Relaxed structures: P-6m2 WN(10-12) on Pbca ZnSb(100)

4 cells of WN(10-12) on 1 of ZnSb(100), with [14-5-3] along [010]; the film is strained by +0.4% and −4.6% in the plane and +2.3% along its normal. The learned potential PET-MAD placed the film on the substrate, for up to three pairs of terminations. DFT then relaxed up to 6 Å on each side of the interface, with the rest of the substrate held and the rest of the film rigid, and the same atoms of each slab alone.

The interface (40 N, 32 Sb, 40 W and 32 Zn atoms), relaxed in r2SCAN+rVV10:
144
Lattice="7.6915 0 0 0 8.0971 0 0 0 50.4" pbc="T T F"
Sb 4.516 4.879 6.844
Sb 7.013 0.849 6.852
Zn 0.891 2.4 8.17
Zn 2.954 6.443 8.164
Zn 5.024 1.188 8.51
Zn 6.511 5.238 8.5
Sb 3.299 3.208 8.806
Sb 0.543 7.261 8.801
Sb 7.036 3.211 10.238
Sb 4.499 7.255 10.239
Zn 0.803 1.007 10.9
Zn 3.041 5.053 10.902
Zn 4.645 3.007 11.356
Zn 6.894 7.056 11.352
Sb 3.206 0.886 12.011
Sb 0.639 4.934 12.011
Sb 7.052 0.886 13.346
Sb 4.485 4.934 13.346
Zn 0.808 3.025 13.986
Zn 3.038 7.073 13.986
Zn 4.654 1.024 14.468
Zn 6.884 5.072 14.468
Sb 3.206 3.163 15.108
Sb 0.639 7.211 15.108
Sb 7.052 3.163 16.443
Sb 4.485 7.211 16.443
Zn 0.808 1.024 17.083
Zn 3.038 5.072 17.083
Zn 4.654 3.025 17.565
Zn 6.884 7.073 17.565
Sb 3.206 0.886 18.205
Sb 0.639 4.934 18.205
Sb 7.052 0.886 19.54
Sb 4.485 4.934 19.54
Zn 0.808 3.025 20.18
Zn 3.038 7.073 20.18
Zn 4.654 1.024 20.662
Zn 6.884 5.072 20.662
Sb 3.206 3.163 21.302
Sb 0.639 7.211 21.302
Sb 7.052 3.163 22.637
Sb 4.485 7.211 22.637
Zn 0.808 1.024 23.277
Zn 3.038 5.072 23.277
Zn 4.654 3.025 23.759
Zn 6.884 7.073 23.759
Sb 3.206 0.886 24.399
Sb 0.639 4.934 24.399
Sb 7.076 0.985 25.662
Sb 4.422 4.918 25.745
Zn 0.781 3.117 26.444
Zn 3.115 7.105 26.436
Zn 4.711 1.101 26.701
Zn 6.777 5.331 26.775
Sb 0.695 7.341 27.38
Sb 3.215 3.043 27.524
Sb 7.53 3.062 29.18
Sb 3.979 7.915 29.207
Zn 1.546 0.987 29.311
Sb 5.892 5.629 29.402
Zn 3.913 3.597 30.003
Sb 1.821 5.466 30.084
Zn 5.603 1.497 30.221
Zn 7.493 7.514 30.215
W 0.282 1.726 31.615
W 6.07 3.779 31.605
W 4.144 5.853 31.625
W 2.248 7.833 31.621
N 2.307 1.754 32.465
N 0.356 3.755 32.522
N 6.157 5.806 32.534
N 4.239 7.827 32.52
W 3.727 3.25 32.824
W 1.784 5.272 32.809
W 5.665 1.239 32.869
W 7.566 7.3 32.919
N 7.568 1.198 33.719
N 5.629 3.221 33.7
N 3.702 5.234 33.667
N 1.796 7.259 33.705
W 3.216 0.711 34.094
W 1.302 2.727 34.089
W 7.062 4.746 34.107
W 5.137 6.773 34.114
N 3.219 2.693 34.931
N 5.124 0.667 35.019
N 1.286 4.716 34.982
N 7.051 6.737 34.979
W 0.782 0.174 35.395
W 6.542 2.191 35.387
W 4.619 4.22 35.37
W 2.688 6.246 35.401
N 2.712 0.174 36.193
N 0.791 2.179 36.166
N 6.554 4.202 36.17
N 4.628 6.219 36.164
W 4.105 1.749 36.659
W 2.202 3.738 36.663
W 0.26 5.781 36.662
W 6.039 7.771 36.669
N 6.031 1.743 37.523
N 4.109 3.768 37.523
N 2.186 5.792 37.523
N 0.263 7.816 37.523
W 1.694 1.259 37.944
W 7.463 3.283 37.944
W 5.54 5.308 37.944
W 3.617 7.332 37.944
N 3.63 1.257 38.79
N 1.708 3.282 38.79
N 7.476 5.306 38.79
N 5.553 7.33 38.79
W 6.99 0.779 39.217
W 5.067 2.803 39.217
W 3.145 4.828 39.217
W 1.222 6.852 39.217
N 1.223 0.765 40.099
N 6.992 2.789 40.099
N 5.069 4.813 40.099
N 3.146 6.838 40.099
W 4.566 0.245 40.441
W 2.644 2.269 40.441
W 0.721 4.293 40.441
W 6.489 6.318 40.441
N 6.505 0.247 41.238
N 4.582 2.271 41.238
N 2.659 4.295 41.238
N 0.736 6.32 41.238
W 0.267 1.804 41.801
W 6.035 3.829 41.801
W 4.112 5.853 41.801
W 2.19 7.877 41.801
N 2.2 1.762 42.437
N 0.278 3.786 42.437
N 6.046 5.81 42.437
N 4.123 7.835 42.437
W 5.492 1.258 42.885
W 3.569 3.282 42.885
W 1.647 5.306 42.885
W 7.415 7.331 42.885
N 7.272 1.048 43.624
N 5.349 3.072 43.624
N 3.426 5.096 43.624
N 1.503 7.12 43.624

The strained slab of P-6m2 WN(10-12) alone (40 N and 40 W atoms), relaxed in r2SCAN+rVV10:
80
Lattice="7.6915 0 0 0 8.0971 0 0 0 25.6" pbc="T T F"
W 0.293 1.686 6.847
W 6.062 3.71 6.847
W 4.139 5.734 6.847
W 2.216 7.759 6.847
N 2.325 1.738 7.545
N 0.402 3.763 7.545
N 6.17 5.787 7.545
N 4.247 7.811 7.545
W 5.631 1.169 7.922
W 3.708 3.193 7.922
W 1.786 5.218 7.922
W 7.554 7.242 7.922
N 7.532 1.108 8.771
N 5.609 3.132 8.771
N 3.687 5.156 8.771
N 1.764 7.18 8.771
W 3.204 0.67 9.19
W 1.281 2.695 9.191
W 7.05 4.719 9.19
W 5.127 6.743 9.191
N 5.135 0.653 10.076
N 3.212 2.677 10.077
N 1.289 4.701 10.076
N 7.058 6.726 10.077
W 0.788 0.148 10.48
W 6.556 2.173 10.48
W 4.633 4.197 10.48
W 2.711 6.221 10.48
N 2.73 0.137 11.259
N 0.807 2.162 11.259
N 6.575 4.186 11.259
N 4.652 6.21 11.259
W 4.122 1.7 11.772
W 2.199 3.725 11.772
W 0.276 5.748 11.772
W 6.044 7.774 11.772
N 6.048 1.714 12.619
N 4.125 3.738 12.619
N 2.203 5.762 12.619
N 0.28 7.787 12.619
W 1.711 1.229 13.04
W 7.48 3.254 13.04
W 5.557 5.278 13.04
W 3.634 7.302 13.04
N 3.647 1.228 13.886
N 1.724 3.252 13.886
N 7.493 5.276 13.886
N 5.57 7.301 13.886
W 7.007 0.749 14.313
W 5.084 2.774 14.313
W 3.162 4.798 14.313
W 1.239 6.822 14.313
N 1.24 0.735 15.196
N 7.009 2.759 15.196
N 5.086 4.784 15.196
N 3.163 6.808 15.196
W 4.583 0.215 15.537
W 2.66 2.24 15.537
W 0.738 4.264 15.537
W 6.506 6.288 15.537
N 6.522 0.217 16.334
N 4.599 2.241 16.334
N 2.676 4.266 16.334
N 0.753 6.29 16.334
W 0.284 1.775 16.897
W 6.052 3.799 16.897
W 4.129 5.823 16.897
W 2.207 7.847 16.897
N 2.217 1.732 17.533
N 0.294 3.756 17.533
N 6.063 5.781 17.533
N 4.14 7.805 17.533
W 5.509 1.228 17.981
W 3.586 3.252 17.981
W 1.663 5.277 17.981
W 7.432 7.301 17.981
N 7.288 1.018 18.72
N 5.365 3.042 18.72
N 3.443 5.066 18.72
N 1.52 7.091 18.72
